Relaxed surfaces of Sc3AlN (Pm-3m)

Miller indices refer to the conventional cell with roughly a = 4.4 Å. A slab's termination, or an adsorbate's site, needn't be the most stable one. Unless it was free, the lattice is the bulk crystal's, which may come from another functional.

A (100) slab (4 Al, 4 N and 12 Sc atoms), relaxed in r2SCAN with the first 10 atoms held:
20
Lattice="4.4039 0 0 0 4.4039 0 0 0 30.3135" pbc="T T F"
Al 0 0 11.854
Sc 2.202 2.202 11.854
Sc 2.202 0 14.056
Sc 0 2.202 14.056
N 2.202 2.202 14.056
Al 0 0 16.258
Sc 2.202 2.202 16.258
Sc 2.202 0 18.46
Sc 0 2.202 18.46
N 2.202 2.202 18.46
Sc 2.202 2.202 7.462
Al 0 0 7.643
Sc 2.202 0 9.627
Sc 0 2.202 9.627
N 2.202 2.202 9.641
Al 0 0 20.692
Sc 2.202 2.202 20.664
N 2.202 2.202 22.846
Sc 2.202 0 22.897
Sc 0 2.202 22.897

A (110) slab (5 Al, 5 N and 15 Sc atoms), relaxed in r2SCAN:
25
Lattice="4.4039 0 0 0 6.228 0 0 0 30.47" pbc="T T F"
Sc 2.202 1.725 7.711
N 2.202 0.096 8.978
Sc 0 6.162 8.96
Al 0 2.985 9.128
Sc 2.202 4.55 10.372
Sc 2.202 1.48 10.67
Sc 0 3.134 12.138
N 2.202 3.127 12.121
Al 0 6.212 12.118
Sc 2.202 4.713 13.641
Sc 2.202 1.598 13.709
Sc 0 0.013 15.235
N 2.202 0.014 15.235
Al 0 3.141 15.235
Sc 2.202 1.598 16.761
Sc 2.202 4.713 16.829
Sc 0 3.134 18.332
N 2.202 3.127 18.349
Al 0 6.212 18.352
Sc 2.202 1.48 19.8
Sc 2.202 4.55 20.098
Al 0 2.985 21.342
N 2.202 0.096 21.492
Sc 0 6.162 21.51
Sc 2.202 1.725 22.759

A (211) slab (6 Al, 6 N and 18 Sc atoms), relaxed in r2SCAN:
30
Lattice="6.228 0 0 0 7.6277 0 0 0 25.6872" pbc="T T F"
Sc 4.933 7.494 7.535
Sc 3.046 2.492 8.388
Al 6.129 2.48 8.434
N 6.142 6.339 8.504
Sc 1.594 5.16 9.002
Sc 4.719 4.982 9.266
N 3.054 3.798 10.088
Al 3.172 7.62 10.127
Sc 0.086 0.003 10.174
Sc 1.461 2.622 11.019
Sc 4.597 2.483 11.079
Sc 3.07 5.102 11.879
N 0.002 1.283 11.982
Al 6.198 5.076 11.958
Sc 1.622 0.055 12.821
Sc 4.736 7.573 12.866
Al 3.084 2.552 13.729
N 3.116 6.345 13.705
Sc 6.184 2.526 13.808
Sc 1.482 5.144 14.608
Sc 4.575 5.006 14.668
Sc 3.2 7.625 15.513
Al 0.058 0.008 15.56
N 6.168 3.829 15.599
Sc 1.605 2.646 16.421
Sc 4.708 2.467 16.686
N 3.028 1.289 17.183
Al 3.015 5.147 17.253
Sc 6.16 5.136 17.299
Sc 1.819 0.134 18.152

A (221) slab (14 Al, 14 N and 42 Sc atoms), relaxed in r2SCAN:
70
Lattice="6.228 0 0 0 18.684 0 0 0 25.1757" pbc="T T F"
Sc 3.114 0.313 7.396
Al 0 18.631 7.622
Sc 1.53 16.181 8.11
Sc 4.698 16.181 8.11
Sc 1.622 6.83 8.342
Sc 4.606 6.83 8.342
N 3.114 2.067 8.362
N 0 11.452 8.513
Sc 3.114 4.164 8.75
Sc 0 13.406 8.78
Al 3.114 13.559 8.892
Al 0 4.348 9.002
Sc 1.561 10.703 9.422
Sc 4.667 10.703 9.422
Sc 1.521 1.652 9.638
Sc 4.707 1.652 9.638
N 0 15.604 9.579
N 3.114 6.215 9.749
Al 3.114 17.664 10.309
Sc 0 17.68 10.361
Al 0 8.227 10.458
Sc 3.114 8.225 10.593
Sc 1.549 15.05 11.018
Sc 4.679 15.05 11.018
N 3.114 10.327 11.098
N 0 1.065 11.154
Sc 1.562 5.668 11.204
Sc 4.666 5.668 11.204
Sc 3.114 12.442 11.682
Al 0 12.465 11.769
Sc 0 3.121 11.935
Al 3.114 3.123 11.906
N 3.114 14.529 12.491
Sc 1.557 0.519 12.588
Sc 4.671 0.519 12.588
Sc 1.557 9.861 12.588
Sc 4.671 9.861 12.588
N 0 5.193 12.684
Sc 3.114 16.601 13.241
Al 0 16.599 13.27
Al 3.114 7.257 13.407
Sc 0 7.28 13.494
Sc 1.552 14.054 13.972
Sc 4.676 14.054 13.972
N 3.114 18.657 14.021
N 0 9.395 14.078
Sc 1.565 4.672 14.157
Sc 4.663 4.672 14.157
Sc 0 11.497 14.583
Al 3.114 11.495 14.717
Sc 3.114 2.042 14.814
Al 0 2.058 14.867
N 0 13.507 15.427
Sc 1.593 18.07 15.538
Sc 4.635 18.07 15.538
N 3.114 4.118 15.596
Sc 1.553 9.019 15.754
Sc 4.675 9.019 15.754
Al 3.114 15.374 16.173
Al 0 6.163 16.283
Sc 3.114 6.316 16.396
Sc 0 15.558 16.426
N 3.114 8.27 16.663
Sc 1.492 12.892 16.834
Sc 4.736 12.892 16.834
N 0 17.655 16.813
Sc 1.584 3.541 17.066
Sc 4.644 3.541 17.066
Al 3.114 1.091 17.554
Sc 0 0.725 17.779

A (311) slab (16 Al, 16 N and 48 Sc atoms), relaxed in r2SCAN:
80
Lattice="10.7872 0 0 -3.5957 11.9257 0 0 0 25.5225" pbc="T T F"
N 5.168 11.314 7.751
Sc 7.259 0.564 8.12
Sc 4.559 9.504 8.118
Sc 0.777 3.495 8.177
Sc 6.296 3.504 8.182
Sc 5.378 6.517 8.182
Sc -0.982 9.454 8.177
Al 1.91 0.571 8.323
Al 0.05 6.524 8.33
N 5.468 1.712 8.832
N 3.696 7.557 8.828
Sc 6.425 11.691 9.273
Sc 3.59 2.695 9.361
Sc 2.671 5.704 9.362
Sc 8.176 5.721 9.416
Sc 1.817 8.641 9.354
Sc 0.907 11.69 9.355
Al 8.951 2.732 9.497
Al 7.178 8.634 9.488
N 1.794 3.795 10.046
N 0.02 9.762 10.043
Al 5.426 4.889 10.722
Sc 0.907 1.888 10.772
Sc 6.284 1.876 10.803
Sc 0 4.889 10.786
Sc -0.882 7.856 10.78
Sc 4.475 7.872 10.8
Al 3.583 10.837 10.763
Sc -1.785 10.856 10.768
N 0.008 -0.001 11.447
N 8.975 5.961 11.464
Sc 0.933 10.04 12.048
Al 3.604 1.087 12.099
Sc 8.985 1.059 12.057
Sc 2.721 4.072 12.051
Sc 8.076 4.072 12.094
Al 1.805 7.049 12.098
Sc 7.185 7.036 12.092
Sc 6.278 10.044 12.053
N 7.195 2.158 12.763
N 5.39 8.141 12.759
Al -0.007 3.25 13.425
Sc 5.4 3.263 13.431
Sc 4.509 6.227 13.428
Al -1.806 9.213 13.424
Sc 0.865 0.26 13.474
Sc 6.307 0.256 13.469
Sc -0.923 6.228 13.471
Sc 3.601 9.24 13.466
N 3.61 4.338 14.059
N 1.79 10.3 14.076
Sc 2.68 2.444 14.742
Sc 8.11 2.427 14.723
Sc 1.798 5.41 14.737
Sc 6.301 8.423 14.719
Al 7.159 5.41 14.8
Sc 0.891 8.411 14.75
Sc -0.013 11.369 14.754
Al 5.406 11.388 14.76
N 1.778 0.537 15.479
N 0.004 6.504 15.477
Al 5.408 1.665 16.034
Al 3.635 7.567 16.026
Sc 4.409 4.578 16.107
Sc -0.019 1.658 16.168
Sc -0.873 4.595 16.16
Sc -1.792 7.604 16.162
Sc -2.705 10.535 16.168
Sc 2.565 10.534 16.25
N 8.889 2.742 16.694
N 7.117 8.588 16.691
Al 1.748 3.776 17.192
Al -0.112 9.728 17.2
Sc 2.78 0.845 17.346
Sc 7.207 3.782 17.341
Sc 1.021 6.804 17.346
Sc 6.289 6.795 17.341
Sc 8.026 0.795 17.404
Sc 5.326 9.736 17.403
N 3.822 10.911 17.771

A (111) slab (12 Al, 12 N and 36 Sc atoms), relaxed in r2SCAN:
60
Lattice="6.228 0 0 0 10.7872 0 0 0 30.1554" pbc="T T F"
N 0 10.779 7.807
Sc 1.54 0.912 8.582
Sc 4.688 0.912 8.582
Sc 0 8.982 8.58
Sc 3.114 3.577 8.694
Sc 1.525 6.283 8.706
Sc 4.703 6.283 8.706
Al 0 3.641 8.785
Al 3.114 8.93 8.804
N 3.114 1.843 9.987
N 0 7.154 10.009
Sc 1.549 2.687 11.243
Sc 4.679 2.687 11.243
Al 3.114 5.395 11.215
Sc 1.549 8.099 11.246
Sc 4.679 8.099 11.246
Sc 3.114 10.785 11.199
Sc 0 5.393 11.286
Al 0 10.785 11.278
N 0 3.589 12.543
N 3.114 8.995 12.534
Sc 0 1.797 13.812
Al 3.114 1.797 13.798
Sc 1.56 4.49 13.81
Sc 4.668 4.49 13.81
Al 0 7.193 13.81
Sc 3.114 7.19 13.798
Sc 1.557 9.894 13.798
Sc 4.671 9.894 13.798
N 3.114 5.398 15.074
N 0 10.783 15.082
Sc 1.554 0.903 16.345
Sc 4.674 0.903 16.345
Sc 3.114 3.596 16.344
Al 3.114 8.988 16.346
Al 0 3.597 16.358
Sc 1.557 6.287 16.358
Sc 4.671 6.287 16.358
Sc 0 8.991 16.357
N 3.114 1.804 17.612
N 0 7.186 17.621
Sc 3.114 0.001 18.87
Sc 1.565 2.707 18.913
Sc 4.663 2.707 18.913
Al 3.114 5.396 18.877
Sc 1.565 8.082 18.909
Sc 4.663 8.082 18.909
Al 0 10.786 18.94
Sc 0 5.395 18.957
N 3.114 9.026 20.147
N 0 3.55 20.169
Al 3.114 1.752 21.37
Al 0 7.251 21.351
Sc 1.589 9.897 21.449
Sc 4.639 9.897 21.449
Sc 0 1.817 21.462
Sc 1.574 4.482 21.574
Sc 4.654 4.482 21.574
Sc 3.114 7.198 21.576
N 3.114 5.402 22.349

A (310) slab (8 Al, 8 N and 24 Sc atoms), relaxed in r2SCAN with the first 15 atoms held:
40
Lattice="4.4039 0 0 0 13.9262 0 0 0 26.7373" pbc="T T F"
Sc 2.202 6.267 11.628
Sc 2.202 13.23 11.628
Sc 0 4.178 12.324
N 2.202 4.178 12.324
Al 0 11.141 12.324
Sc 2.202 2.089 13.02
Sc 2.202 9.052 13.02
Sc 0 0 13.717
N 2.202 0 13.717
Al 0 6.963 13.717
Sc 2.202 4.874 14.413
Sc 2.202 11.837 14.413
Al 0 2.785 15.109
Sc 0 9.748 15.109
N 2.202 9.748 15.109
Sc 2.202 11.561 7.546
Al 0 9.769 8.345
Sc 2.202 0.575 8.807
Sc 2.202 7.648 8.866
N 2.202 12.52 9.498
Sc 0 12.477 9.55
Al 0 5.645 9.704
Sc 2.202 3.61 10.211
Sc 2.202 10.426 10.285
Al 0 1.415 10.826
Sc 0 8.336 10.941
N 2.202 8.342 10.938
Sc 2.202 0.709 15.792
Sc 2.202 7.648 15.929
N 2.202 5.503 16.457
Al 0 12.578 16.486
Sc 0 5.594 16.624
Sc 2.202 3.502 17.231
Sc 2.202 10.415 17.258
Al 0 8.484 17.731
N 2.202 1.427 17.846
Sc 0 1.445 17.878
Sc 2.202 13.274 18.603
N 2.202 11.315 19.166
Sc 0 11.097 19.292

A (221) slab (7 Al, 7 N and 21 Sc atoms), relaxed in r2SCAN with the first 15 atoms held:
35
Lattice="6.228 0 0 3.114 9.342 0 0 0 24.4417" pbc="T T F"
Sc 1.557 0.519 10.386
Sc 4.671 0.519 10.386
N 6.228 5.19 10.386
Al 3.114 7.266 11.12
Sc 6.228 7.266 11.12
N 3.114 0 11.854
Sc 1.557 4.671 11.854
Sc 4.671 4.671 11.854
Sc 3.114 2.076 12.588
Al 6.228 2.076 12.588
N 3.114 4.152 13.322
Sc 4.671 8.823 13.322
Sc 7.785 8.823 13.322
Sc 3.114 6.228 14.056
Al 6.228 6.228 14.056
Sc 1.493 1.69 7.546
Sc 4.735 1.69 7.546
N 3.114 6.366 7.799
Sc 3.114 8.331 8.004
Al 6.228 8.503 8.212
Sc 4.668 5.634 8.732
Sc 7.788 5.634 8.732
N 6.228 1.109 8.956
Al 3.114 3.099 9.663
Sc 6.228 3.109 9.803
Sc 1.597 3.596 14.832
Sc 4.631 3.596 14.832
N 3.114 8.325 14.785
Al 3.114 0.941 15.458
Sc 6.228 1.098 15.654
N 6.228 3.184 16.101
Sc 4.633 7.749 16.278
Sc 7.823 7.749 16.278
Al 3.114 5.317 16.821
Sc 6.228 4.939 17.059

A (211) slab (6 Al, 6 N and 18 Sc atoms), relaxed in r2SCAN with the first 10 atoms held:
30
Lattice="6.228 0 0 0 7.6277 0 0 0 24.7883" pbc="T T F"
Sc 1.557 2.543 11.046
Sc 4.671 2.543 11.046
N 0 1.271 11.945
Al 0 5.085 11.945
Sc 3.114 5.085 11.945
Sc 1.557 0 12.844
Sc 4.671 0 12.844
Sc 0 2.543 13.743
Al 3.114 2.543 13.743
N 3.114 6.356 13.743
Sc 1.524 0.012 7.548
Sc 4.704 0.012 7.548
Sc 3.114 2.585 8.302
Al 0 2.464 8.355
N 0 6.426 8.391
Sc 1.531 5.075 9.21
Sc 4.697 5.075 9.21
Al 3.114 0.015 10.092
N 3.114 3.813 10.117
Sc 0 7.6 10.21
Sc 1.577 5.063 14.648
Sc 4.651 5.063 14.648
Al 0 0.011 15.42
N 0 3.851 15.589
Sc 3.114 7.529 15.716
Sc 1.575 2.502 16.56
Sc 4.653 2.502 16.56
N 3.114 1.389 17.003
Al 3.114 4.928 17.16
Sc 0 5.245 17.221

A (311) slab (8 Al, 8 N and 24 Sc atoms), relaxed in r2SCAN with the first 16 atoms held:
40
Lattice="6.228 0 0 3.114 10.328 0 0 0 25.5225" pbc="T T F"
N 3.114 8.45 10.77
Sc 3.114 1.878 11.433
Al 6.228 1.878 11.433
Sc 4.671 7.042 11.433
Sc 7.785 7.042 11.433
N 6.228 5.633 12.097
Sc 1.557 4.225 12.761
Sc 4.671 4.225 12.761
Sc 3.114 9.389 12.761
Al 6.228 9.389 12.761
N 3.114 2.817 13.425
Sc 1.557 1.408 14.089
Sc 4.671 1.408 14.089
Al 3.114 6.572 14.089
Sc 6.228 6.572 14.089
N 0 0 14.753
Sc 6.228 10.154 7.539
Al 6.228 0.015 7.656
N 6.228 3.565 8.414
Sc 1.538 2.389 8.66
Sc 4.69 2.389 8.66
Sc 3.114 7.531 8.797
Al 6.228 7.652 9.004
N 3.114 0.932 9.407
Sc 6.228 4.83 9.916
Sc 4.655 9.888 10.11
Sc 7.801 9.888 10.11
Al 3.114 4.695 10.19
Sc 3.114 3.827 15.354
Al 6.228 3.749 15.466
Sc 4.697 8.916 15.457
Sc 7.759 8.916 15.457
N 6.228 7.454 16.047
Al 3.114 1.041 16.741
Sc 6.228 0.897 16.769
Sc 4.669 6.14 16.761
Sc 7.787 6.14 16.761
N 3.114 4.705 17.37
Sc 1.587 3.327 17.954
Sc 4.641 3.327 17.954

A (210) slab (12 Al, 12 N and 36 Sc atoms), relaxed in r2SCAN:
60
Lattice="8.8077 0 0 0 9.8473 0 0 0 26.7168" pbc="T T F"
Sc 2.209 0.934 7.6
Al 8.78 5.833 7.687
Sc 8.676 8.811 8.318
N 2.215 8.967 8.432
Sc 6.692 3.845 8.473
Sc 2.147 4.004 8.467
Sc 4.509 8.933 8.459
N 6.589 8.79 8.61
Sc 6.617 6.834 9.342
Sc 2.152 6.926 9.275
Al 4.343 2 9.406
Al 0.072 1.976 9.459
Sc 6.649 0.077 10.345
Sc 0.004 4.921 10.43
N 2.211 4.939 10.382
Sc 4.397 4.898 10.421
N 6.592 4.865 10.364
Sc 2.174 9.823 10.45
Sc 6.61 2.939 11.404
Sc 2.205 2.951 11.403
Al 0.002 7.879 11.382
Al 4.405 7.884 11.351
Sc 2.208 5.944 12.332
Sc 6.602 5.907 12.339
Sc 0.008 0.986 12.427
N 2.206 0.986 12.409
Sc 4.405 0.976 12.376
N 6.612 0.989 12.388
Sc 6.611 8.854 13.315
Al 0.003 3.94 13.367
Al 4.407 3.938 13.35
Sc 2.207 8.871 13.401
Sc 0.002 6.902 14.341
N 2.208 6.889 14.329
Sc 4.412 6.892 14.29
N 6.61 6.892 14.307
Sc 6.612 1.934 14.385
Sc 2.198 1.97 14.378
Sc 2.206 4.939 15.313
Sc 6.608 4.927 15.314
Al 4.406 9.846 15.335
Al 0.002 9.841 15.366
N 6.614 2.939 16.334
Sc 4.408 2.957 16.287
Sc 8.801 2.979 16.296
Sc 6.578 7.902 16.267
N 2.188 3.013 16.353
Sc 2.245 7.801 16.372
Al 4.476 5.902 17.257
Al 8.747 5.878 17.311
Sc 2.213 1.044 17.374
Sc 6.555 0.952 17.442
N 2.185 8.935 18.107
Sc 6.551 3.874 18.249
Sc 2.288 4.032 18.244
Sc 0.105 8.792 18.258
N 6.619 8.758 18.285
Sc 4.272 8.915 18.399
Al 4.376 2.045 19.03
Sc 6.613 6.944 19.117

A (311) slab (8 Al, 8 N and 24 Sc atoms), relaxed in r2SCAN with the first 15 atoms held:
40
Lattice="6.228 0 0 3.114 10.328 0 0 0 24.8586" pbc="T T F"
N 3.114 8.45 10.77
Sc 3.114 1.878 11.433
Al 6.228 1.878 11.433
Sc 4.671 7.042 11.433
Sc 7.785 7.042 11.433
N 6.228 5.633 12.097
Sc 1.557 4.225 12.761
Sc 4.671 4.225 12.761
Sc 3.114 9.389 12.761
Al 6.228 9.389 12.761
N 3.114 2.817 13.425
Sc 1.557 1.408 14.089
Sc 4.671 1.408 14.089
Al 3.114 6.572 14.089
Sc 6.228 6.572 14.089
Sc 4.698 5.181 7.509
Sc 7.758 5.181 7.509
Sc 6.228 10.223 7.505
Al 6.228 0.065 7.649
N 6.228 3.876 8.153
Sc 1.538 2.35 8.699
Sc 4.69 2.35 8.699
Sc 3.114 7.611 8.735
Al 6.228 7.483 8.806
N 3.114 0.957 9.388
Al 3.114 4.727 10.045
Sc 6.228 4.685 10.143
Sc 4.665 9.873 10.1
Sc 7.791 9.873 10.1
N 3.114 10.317 14.796
Al 6.228 3.778 15.346
Sc 4.698 8.91 15.477
Sc 7.758 8.91 15.477
Sc 3.114 3.641 15.576
N 6.228 7.462 16.017
Al 3.114 0.824 16.521
Sc 6.228 1.014 16.678
Sc 4.663 6.065 16.741
Sc 7.793 6.065 16.741
N 3.114 4.944 17.109

A (320) slab (18 Al, 18 N and 54 Sc atoms), relaxed in r2SCAN:
90
Lattice="8.8077 0 0 0 15.8784 0 0 0 25.8927" pbc="T T F"
Sc 2.207 13.82 7.629
Al 0.007 6.131 7.668
Sc 0.018 9.202 7.891
Sc 4.391 9.362 7.994
Sc 2.202 1.036 8.063
Sc 6.616 1.033 8.09
N 2.217 9.167 8.189
N 6.569 9.17 8.193
Sc 6.695 4.32 8.643
Sc 2.109 4.339 8.653
Al 0.035 12.256 8.848
Al 4.369 12.258 8.849
Sc 6.612 7.354 9.145
Sc 2.192 7.356 9.168
N 2.198 15.206 9.297
Sc 4.417 15.184 9.306
Sc 8.795 15.161 9.306
N 6.61 15.347 9.337
Al 4.402 2.423 9.748
Al 0 2.402 9.814
Sc 2.174 10.452 9.83
Sc 6.638 10.46 9.798
N 6.594 5.468 10.442
Sc -0.001 5.532 10.503
N 2.214 5.473 10.456
Sc 4.403 5.477 10.5
Sc 6.605 13.444 10.482
Sc 2.204 13.434 10.616
Sc 2.191 0.598 11.1
Al 4.399 8.548 11.077
Al 0.004 8.555 11.108
Sc 6.617 0.629 11.153
Sc 2.199 3.628 11.668
Sc 6.608 3.643 11.683
Sc 4.408 11.59 11.742
N 2.2 11.598 11.808
N 6.609 11.631 11.758
Sc 8.804 11.609 11.77
Sc 2.209 6.711 12.298
Sc 6.597 6.736 12.255
Al 4.408 14.678 12.381
Al 8.805 14.674 12.388
N 2.202 1.821 12.927
Sc 4.404 1.836 12.932
Sc 6.605 9.78 12.931
Sc 0 1.828 12.961
N 6.606 1.844 12.966
Sc 2.202 9.762 12.962
Al 0.004 4.864 13.512
Al 4.401 4.868 13.504
Sc 2.193 12.806 13.638
Sc 6.613 12.832 13.595
N 2.205 7.911 14.135
Sc 4.4 7.934 14.123
N 6.604 7.945 14.085
Sc 2.204 0.022 14.209
Sc 6.603 0.036 14.224
Sc 0.004 7.953 14.15
Sc 2.213 3.035 14.739
Sc 6.595 3.066 14.792
Al 4.408 10.987 14.784
Al 8.802 10.995 14.815
Sc 6.608 6.109 15.277
Sc 2.201 6.099 15.411
Sc 4.403 14.011 15.39
Sc -0.001 14.066 15.392
N 6.618 14.07 15.436
N 2.19 14.075 15.451
Al 8.805 1.241 16.145
Al 4.404 1.263 16.078
Sc 2.234 9.083 16.095
Sc 6.578 9.091 16.062
N 2.206 4.196 16.555
N 6.602 4.337 16.596
Sc 0.013 4.358 16.586
Sc 4.391 4.382 16.587
Sc 2.208 12.188 16.747
Sc 6.596 12.186 16.725
Al 4.439 7.286 17.044
Al 8.773 7.285 17.044
Sc 2.291 15.223 17.249
Sc 6.513 15.204 17.24
N 2.166 10.372 17.7
N 6.621 10.375 17.703
Sc 2.212 2.631 17.803
Sc 6.606 2.628 17.83
Sc 8.795 10.181 17.898
Sc 4.421 10.34 18.002
Al 4.411 13.412 18.225
Sc 6.611 5.722 18.263

A (111) slab (6 Al, 6 N and 18 Sc atoms), relaxed in r2SCAN with the first 10 atoms held:
30
Lattice="6.228 0 0 3.114 5.3936 0 0 0 28.8841" pbc="T T F"
N 3.114 1.798 12.535
Sc 1.557 0.899 13.806
Sc 4.671 0.899 13.806
Sc 3.114 3.596 13.806
Al 6.228 3.596 13.806
N 0 0 15.078
Al 3.114 1.798 16.349
Sc 6.228 1.798 16.349
Sc 4.671 4.495 16.349
Sc 7.785 4.495 16.349
N 0 0 7.797
Sc 6.228 1.769 8.616
Sc 4.646 4.509 8.616
Sc 7.81 4.509 8.616
Al 3.114 1.798 8.82
N 6.228 3.596 9.981
Sc 3.114 0.004 11.222
Sc 1.561 2.695 11.222
Sc 4.667 2.695 11.222
Al 0 0 11.301
N 6.228 3.596 17.618
Sc 3.114 0.003 18.893
Sc 1.56 2.695 18.893
Sc 4.668 2.695 18.893
Al 0 0 18.958
N 3.114 1.798 20.146
Al 6.228 3.596 21.379
Sc 1.593 0.92 21.481
Sc 4.635 0.92 21.481
Sc 3.114 3.554 21.481

A (210) slab (6 Al, 6 N and 18 Sc atoms), relaxed in r2SCAN with the first 10 atoms held:
30
Lattice="4.4039 0 0 0 9.8473 0 0 0 25.7321" pbc="T T F"
Sc 2.202 0 11.389
Sc 0 4.924 11.389
N 2.202 4.924 11.389
Sc 2.202 2.954 12.374
Al 0 7.878 12.374
Sc 0 0.985 13.358
N 2.202 0.985 13.358
Sc 2.202 5.908 13.358
Al 0 3.939 14.343
Sc 2.202 8.863 14.343
Sc 0 3.102 7.428
N 2.202 2.883 7.564
Sc 2.202 7.65 7.594
Sc 2.202 1.039 8.445
Al 0 5.974 8.536
Sc 2.202 4.071 9.322
N 2.202 8.841 9.345
Sc 0 8.846 9.424
Al 0 1.969 10.386
Sc 2.202 6.914 10.482
Sc 2.202 1.949 15.311
Sc 0 6.877 15.335
N 2.202 6.908 15.314
Al 0 0.008 16.362
Sc 2.202 4.939 16.445
N 2.202 2.864 17.274
Sc 0 3.005 17.293
Sc 2.202 7.826 17.274
Al 0 5.939 18.024
Sc 2.202 1.127 18.259

A (310) slab (16 Al, 16 N and 48 Sc atoms), relaxed in r2SCAN:
80
Lattice="8.8077 0 0 0 13.9262 0 0 0 26.041" pbc="T T F"
Sc 2.202 11.571 7.546
Sc 2.202 4.782 7.579
N 2.202 2.834 8.124
Sc 4.5 2.801 8.175
Sc 8.711 2.801 8.175
N 6.606 2.629 8.292
Al 0.048 9.767 8.362
Al 4.356 9.767 8.362
Sc 6.606 0.627 8.804
Sc 2.202 0.741 8.791
Sc 6.606 7.67 8.82
Sc 2.202 7.762 8.867
Al 0.062 5.569 9.531
Al 4.342 5.569 9.531
N 2.202 12.53 9.473
Sc 4.42 12.508 9.487
Sc 8.792 12.508 9.487
N 6.606 12.569 9.632
Sc 6.606 10.454 10.127
Sc 6.606 3.553 10.189
Sc 2.202 3.451 10.266
Sc 2.202 10.445 10.308
Al 0.007 1.387 10.905
Al 4.397 1.387 10.905
N 6.606 8.342 10.877
Sc 4.405 8.356 10.915
Sc 8.807 8.356 10.915
N 2.202 8.338 10.978
Sc 2.202 6.253 11.618
Sc 6.606 6.268 11.602
Sc 6.606 13.223 11.641
Sc 2.202 13.251 11.586
N 2.202 4.157 12.336
Sc 4.407 4.171 12.337
N 6.606 4.188 12.33
Sc 8.804 4.171 12.337
Al 0.004 11.152 12.338
Al 4.4 11.152 12.338
Sc 6.606 2.096 12.981
Sc 6.606 9.084 12.974
Sc 2.202 2.082 13.06
Sc 2.202 9.02 13.067
Sc 0.003 0.007 13.704
Sc 4.401 0.007 13.704
N 6.606 0.021 13.705
Al 4.408 6.952 13.703
Al 8.804 6.952 13.703
N 2.202 13.916 13.711
Sc 2.202 4.881 14.4
Sc 2.202 11.836 14.439
Sc 6.606 11.851 14.423
Sc 6.606 4.853 14.455
Al 4.411 2.791 15.136
Al 8.8 2.791 15.136
Sc 0.001 9.748 15.126
Sc 4.403 9.748 15.126
N 6.606 9.766 15.063
N 2.202 9.762 15.164
Sc 6.606 7.659 15.733
Sc 6.606 0.726 15.775
Sc 2.202 0.625 15.852
Sc 2.202 7.65 15.914
N 2.202 5.535 16.409
Al 4.466 12.535 16.51
Al 8.746 12.535 16.51
Sc 0.016 5.596 16.554
Sc 4.388 5.596 16.554
N 6.606 5.574 16.568
Sc 2.202 3.55 17.237
Sc 6.606 10.342 17.174
Sc 2.202 10.434 17.221
Sc 6.606 3.437 17.25
N 2.202 1.549 17.749
Al 4.452 8.338 17.679
Al 8.759 8.338 17.679
N 6.606 1.344 17.917
Sc 0.096 1.377 17.866
Sc 4.308 1.377 17.866
Sc 6.606 6.533 18.495
Sc 6.606 13.322 18.462

A (320) slab (9 Al, 9 N and 27 Sc atoms), relaxed in r2SCAN with the first 20 atoms held:
45
Lattice="4.4039 0 0 0 15.8784 0 0 0 25.282" pbc="T T F"
Sc 0 5.496 10.504
N 2.202 5.496 10.504
Sc 2.202 13.436 10.504
Sc 2.202 0.611 11.114
Al 0 8.55 11.114
Sc 2.202 3.664 11.725
Sc 0 11.603 11.725
N 2.202 11.603 11.725
Sc 2.202 6.718 12.336
Al 0 14.657 12.336
Sc 0 1.832 12.946
N 2.202 1.832 12.946
Sc 2.202 9.771 12.946
Al 0 4.886 13.557
Sc 2.202 12.825 13.557
Sc 2.202 0 14.168
Sc 0 7.939 14.168
N 2.202 7.939 14.168
Sc 2.202 3.054 14.778
Al 0 10.993 14.778
Sc 2.202 13.841 7.573
Al 0 6.166 7.716
Sc 0 9.229 7.883
Sc 2.202 1.108 8.065
N 2.202 9.178 8.177
Sc 2.202 4.364 8.688
Al 0 12.295 8.762
Sc 2.202 7.355 9.163
N 2.202 15.247 9.225
Sc 0 15.224 9.301
Al 0 2.414 9.813
Sc 2.202 10.468 9.763
Sc 0 14.044 15.362
N 2.202 14.072 15.436
Sc 2.202 6.134 15.495
Al 0 1.218 16.098
Sc 2.202 9.096 16.08
N 2.202 4.196 16.607
Sc 0 4.369 16.638
Sc 2.202 12.148 16.59
Al 0 7.383 17.044
Sc 2.202 15.287 17.163
N 2.202 10.451 17.708
Sc 2.202 2.566 17.788
Sc 0 10.245 17.89

A (110) slab (5 Al, 5 N and 15 Sc atoms), relaxed in r2SCAN with the first 10 atoms held:
25
Lattice="4.4039 0 0 0 6.228 0 0 0 28.913" pbc="T T F"
Sc 2.202 1.557 12.121
Sc 2.202 4.671 12.121
Sc 0 0 13.678
N 2.202 0 13.678
Al 0 3.114 13.678
Sc 2.202 1.557 15.235
Sc 2.202 4.671 15.235
Al 0 0 16.792
Sc 0 3.114 16.792
N 2.202 3.114 16.792
Sc 0 0 7.306
N 2.202 0 7.6
Al 0 3.114 7.672
Sc 2.202 1.578 8.922
Sc 2.202 4.65 8.922
Al 0 0 10.606
Sc 0 3.114 10.55
N 2.202 3.114 10.613
Sc 2.202 1.571 18.363
Sc 2.202 4.657 18.363
Sc 0 0 19.838
N 2.202 0 19.919
Al 0 3.114 20.001
Sc 2.202 1.519 21.438
Sc 2.202 4.709 21.438
